Relaxed structures: Fm-3m HfN(100) on F-43m GaP(110)

6 cells of HfN(100) on 3 of GaP(110), with [011] along [1-1-2]; the film is strained by +4.3% and −1.7% in the plane and −0.2% along its normal. The learned potential PET-MAD placed the film on the substrate, for up to three pairs of terminations. DFT then relaxed up to 6 Å on each side of the interface, with the rest of the substrate held and the rest of the film rigid, and the same atoms of each slab alone.

The interface (30 Ga, 36 Hf, 36 N and 30 P atoms), relaxed in r2SCAN+rVV10:
132
Lattice="3.8427 5.4344 0 -7.6854 5.4344 0 0 0 44.8" pbc="T T F"
P -0.006 1.202 6.653
P -3.849 6.637 6.653
P -0.006 6.637 6.653
Ga -1.927 2.338 7.253
Ga -5.77 7.773 7.253
Ga -1.927 7.773 7.253
Ga 0 0.001 8.702
Ga -3.843 5.435 8.702
Ga -0.001 5.435 8.702
P -5.766 4.078 8.788
P -1.923 4.078 8.788
P 1.919 4.078 8.788
P -0.001 1.336 10.68
Ga -1.92 2.704 10.717
P -3.843 6.77 10.68
P -0.001 6.77 10.68
Ga -5.763 8.138 10.717
Ga -1.92 8.138 10.717
Ga 0 0 12.616
P -5.764 4.076 12.616
P -1.921 4.076 12.616
P 1.921 4.076 12.616
Ga -3.843 5.434 12.616
Ga 0 5.434 12.616
P 0 1.359 14.537
Ga -1.921 2.717 14.537
Ga 1.921 2.717 14.537
P -3.843 6.793 14.537
P 0 6.793 14.537
Ga -1.921 8.152 14.537
Ga 0 0 16.458
P -5.764 4.076 16.458
P -1.921 4.076 16.458
P 1.921 4.076 16.458
Ga -3.843 5.434 16.458
Ga 0 5.434 16.458
P 0 1.359 18.38
Ga -1.921 2.717 18.38
Ga 1.921 2.717 18.38
P -3.843 6.793 18.38
P 0 6.793 18.38
Ga -1.921 8.152 18.38
P -5.737 4.074 20.303
P -1.919 4.052 20.331
P 1.921 4.058 20.306
Ga -3.823 5.432 20.29
Ga 0.007 5.416 20.288
Ga -3.839 10.844 20.287
P 0.006 1.301 22.209
P -3.796 6.809 22.168
Ga -5.754 8.068 22.186
Ga -1.879 2.678 22.267
P 0.003 6.767 22.265
Ga -1.905 8.18 22.25
Ga 0.019 4.983 23.77
P -5.665 4.153 24.113
Ga 0.009 0.068 24.214
P 1.993 3.887 24.177
Ga -3.774 5.734 24.247
P -2.057 4.002 24.297
Hf -5.531 4.321 26.657
Hf -2.903 2.566 26.79
Hf 1.561 3.411 26.778
Hf -1.03 5.207 26.847
Hf -3.586 7.029 26.783
Hf -0.37 0.743 26.861
N -0.649 2.951 26.941
N 1.231 5.719 26.877
N -5.808 6.616 26.938
N -1.324 7.48 26.877
N -3.29 4.74 26.995
N -3.887 9.268 26.953
N -2.93 2.5 28.994
N 1.561 3.421 29.029
N -5.502 4.316 29.025
N -1.008 5.232 29.003
N -3.564 7.029 29.028
N -0.366 0.692 29.058
Hf -0.673 2.959 29.15
Hf -3.278 4.766 29.134
Hf 1.223 5.682 29.122
Hf -5.803 6.585 29.136
Hf -1.329 7.501 29.117
Hf -3.885 9.295 29.132
Hf -0.367 0.691 31.325
Hf -2.929 2.505 31.316
Hf 1.556 3.415 31.324
Hf -5.487 4.305 31.337
Hf -1.003 5.22 31.307
Hf -3.564 7.025 31.329
N -0.688 2.955 31.411
N -3.248 4.771 31.405
N 1.241 5.675 31.398
N -5.811 6.572 31.406
N -1.33 7.485 31.395
N -3.885 9.299 31.401
N -0.364 0.691 33.604
N -2.926 2.503 33.604
Hf -0.685 2.956 33.604
N 1.557 3.409 33.604
N -5.488 4.314 33.604
Hf -3.246 4.767 33.604
N -1.005 5.22 33.604
Hf 1.237 5.673 33.604
Hf -5.808 6.579 33.604
N -3.567 7.031 33.604
Hf -1.325 7.484 33.604
Hf -3.887 9.296 33.604
Hf -0.363 0.691 35.845
Hf -2.925 2.503 35.845
Hf 1.558 3.408 35.845
Hf -5.487 4.314 35.845
Hf -1.004 5.22 35.845
Hf -3.566 7.031 35.845
N -0.683 2.955 35.872
N -3.245 4.766 35.872
N 1.239 5.672 35.872
N -5.806 6.578 35.872
N -1.323 7.484 35.872
N -3.885 9.295 35.872
Hf -0.682 2.955 37.997
Hf -3.244 4.767 37.997
Hf 1.239 5.672 37.997
Hf -5.806 6.578 37.997
Hf -1.323 7.484 37.997
Hf -3.884 9.295 37.997
N -0.362 0.691 38.178
N -2.924 2.502 38.178
N 1.559 3.408 38.178
N -5.486 4.314 38.178
N -1.003 5.219 38.178
N -3.565 7.031 38.178

The strained slab of Fm-3m HfN(100) alone (36 Hf and 36 N atoms), relaxed in r2SCAN+rVV10:
72
Lattice="3.8427 5.4344 0 -7.6854 5.4344 0 0 0 25.6" pbc="T T F"
N -0.653 2.896 7.131
N -3.215 4.707 7.131
N 1.269 5.613 7.131
N -5.776 6.519 7.131
N -1.293 7.425 7.131
N -3.855 9.236 7.131
Hf -0.332 0.632 7.3
Hf -2.894 2.443 7.3
Hf 1.589 3.349 7.3
Hf -5.456 4.255 7.3
Hf -0.973 5.161 7.3
Hf -3.535 6.972 7.3
N -0.332 0.632 9.391
N -2.894 2.443 9.391
N 1.589 3.349 9.391
N -5.456 4.255 9.391
N -0.973 5.161 9.391
N -3.535 6.972 9.391
Hf -0.653 2.896 9.474
Hf -3.215 4.708 9.474
Hf 1.269 5.613 9.474
Hf -5.776 6.519 9.474
Hf -1.293 7.425 9.474
Hf -3.855 9.237 9.474
Hf -0.332 0.632 11.634
Hf -2.894 2.444 11.634
Hf 1.589 3.35 11.634
Hf -5.456 4.255 11.634
Hf -0.973 5.161 11.634
Hf -3.535 6.972 11.634
N -0.652 2.897 11.73
N -3.214 4.708 11.73
N 1.269 5.614 11.73
N -5.776 6.52 11.73
N -1.293 7.425 11.73
N -3.855 9.237 11.73
N -0.332 0.632 13.919
N -2.894 2.444 13.919
Hf -0.653 2.897 13.919
N 1.589 3.35 13.919
N -5.456 4.255 13.919
Hf -3.214 4.708 13.919
N -0.973 5.161 13.919
Hf 1.269 5.614 13.919
Hf -5.776 6.52 13.919
N -3.534 6.973 13.919
Hf -1.293 7.426 13.919
Hf -3.855 9.237 13.919
Hf -0.331 0.632 16.159
Hf -2.893 2.444 16.159
N -0.651 2.896 16.187
Hf 1.59 3.35 16.159
Hf -5.455 4.255 16.159
N -3.213 4.708 16.187
Hf -0.972 5.161 16.159
N 1.271 5.613 16.187
N -5.774 6.519 16.187
Hf -3.534 6.973 16.159
N -1.291 7.425 16.187
N -3.853 9.236 16.187
Hf -0.65 2.896 18.311
Hf -3.212 4.708 18.311
Hf 1.271 5.613 18.311
Hf -5.774 6.519 18.311
Hf -1.291 7.425 18.311
Hf -3.852 9.236 18.311
N -0.33 0.632 18.492
N -2.892 2.443 18.492
N 1.591 3.349 18.492
N -5.454 4.255 18.492
N -0.971 5.16 18.492
N -3.533 6.972 18.492
